Relaxed surfaces of ZnSnIn2N4 (I-42m)

Miller indices refer to the conventional cell with roughly a = 4.9 Å, c = 9.8 Å. A slab's termination, or an adsorbate's site, needn't be the most stable one. Unless it was free, the lattice is the bulk crystal's, which may come from another functional.

A (110) slab (6 In, 12 N, 3 Sn and 3 Zn atoms), relaxed in r2SCAN with the first 8 atoms held:
24
Lattice="5.9855 0 0 -2.0153 5.6361 0 0 0 22.9618" pbc="T T F"
In 2.993 0 10.621
N 2.928 2.154 10.617
In -1.008 2.818 10.621
N -1.072 4.972 10.625
Zn 0 0 12.345
N 0.047 2.07 12.345
Sn 1.985 2.818 12.345
N 2.037 4.895 12.345
N 2.879 2.188 7.102
N -1.056 4.96 7.207
In 2.85 0.16 7.324
In 4.779 2.899 7.324
Zn 1.984 2.819 8.828
Sn 5.972 0.009 8.89
N 0.063 2.082 8.863
N 2.031 4.876 8.863
In 2.997 0.005 14.12
N 2.943 2.143 14.069
In 4.975 2.813 14.12
N -1.036 4.946 14.075
Zn 1.79 2.956 15.535
Sn 5.825 0.113 15.6
N 0.094 2.078 15.831
N 2.045 4.848 15.831

A (102) slab (12 In, 24 N, 6 Sn and 6 Zn atoms), relaxed in r2SCAN:
48
Lattice="4.8748 0 0 0 13.8143 0 0 0 23.0765" pbc="T T F"
N 1.316 10.273 7.138
N 1.176 0.033 7.194
N 1.333 3.399 7.198
N 1.217 6.972 7.242
In 2.245 12.066 7.337
Sn 2.282 1.652 7.449
In 2.293 5.238 7.408
Zn 2.208 8.628 7.477
In 0.021 10.355 8.825
N 3.737 1.66 8.911
In 0.021 3.466 8.947
Sn 0.028 6.928 8.915
N 3.677 8.587 8.894
Zn 0.02 13.784 8.927
N 3.708 5.226 8.998
N 3.7 12.156 8.958
N 1.245 6.858 10.631
N 1.285 13.775 10.603
In 2.486 1.744 10.728
N 1.258 3.506 10.725
Zn 2.463 5.204 10.719
In 2.455 8.647 10.685
N 1.221 10.422 10.703
Sn 2.483 12.065 10.659
In 0.049 0.003 12.348
Sn 0.045 3.496 12.417
N 3.658 5.139 12.374
In 0.017 6.914 12.392
N 3.682 8.703 12.446
Zn 0.026 10.357 12.357
N 3.696 12.054 12.351
N 3.723 1.786 12.473
Zn 2.457 1.776 14.15
N 1.262 3.405 14.118
N 1.27 10.335 14.079
In 2.458 12.095 14.13
N 1.299 0.086 14.165
N 1.239 6.974 14.183
Sn 2.466 8.633 14.161
In 2.458 5.205 14.251
Sn 4.719 0.094 15.628
Zn 4.645 6.933 15.599
In 4.682 3.495 15.74
In 4.73 10.322 15.669
N 3.654 8.589 15.835
N 3.614 1.714 15.883
N 3.753 5.288 15.938
N 3.771 12.162 15.879

A (110) slab (10 In, 20 N, 5 Sn and 5 Zn atoms), relaxed in r2SCAN with the first 16 atoms held:
40
Lattice="5.9855 0 0 -2.0153 5.6361 0 0 0 29.8558" pbc="T T F"
Zn 0 0 12.345
N 0.047 2.07 12.345
Sn 1.985 2.818 12.345
N 2.037 4.895 12.345
In 2.993 0 14.068
N 2.928 2.154 14.072
In -1.008 2.818 14.068
N -1.072 4.972 14.064
Sn 0 0 15.792
N 0.052 2.077 15.792
Zn 1.985 2.818 15.792
N 2.032 4.888 15.792
In 2.993 0 17.515
N 2.928 2.154 17.511
In -1.008 2.818 17.515
N -1.072 4.972 17.52
N 2.874 2.192 7.105
N -1.062 4.964 7.215
In 2.843 0.165 7.331
In 4.772 2.903 7.331
Zn 1.978 2.823 8.828
Sn 5.966 0.014 8.899
N 0.058 2.087 8.87
N 2.025 4.879 8.87
N 2.925 2.156 10.614
In -1.01 2.826 10.629
N -1.084 4.98 10.639
In 0.97 5.635 10.629
Zn 5.969 0.012 19.205
Sn 1.976 2.825 19.22
N 0.036 2.076 19.251
N 2.028 4.903 19.251
N 2.931 2.152 20.948
In 2.981 0.014 21.017
In 4.961 2.824 21.017
N -1.05 4.956 20.955
Zn 1.78 2.962 22.418
Sn 5.812 0.122 22.481
N 0.085 2.085 22.723
N 2.036 4.854 22.723
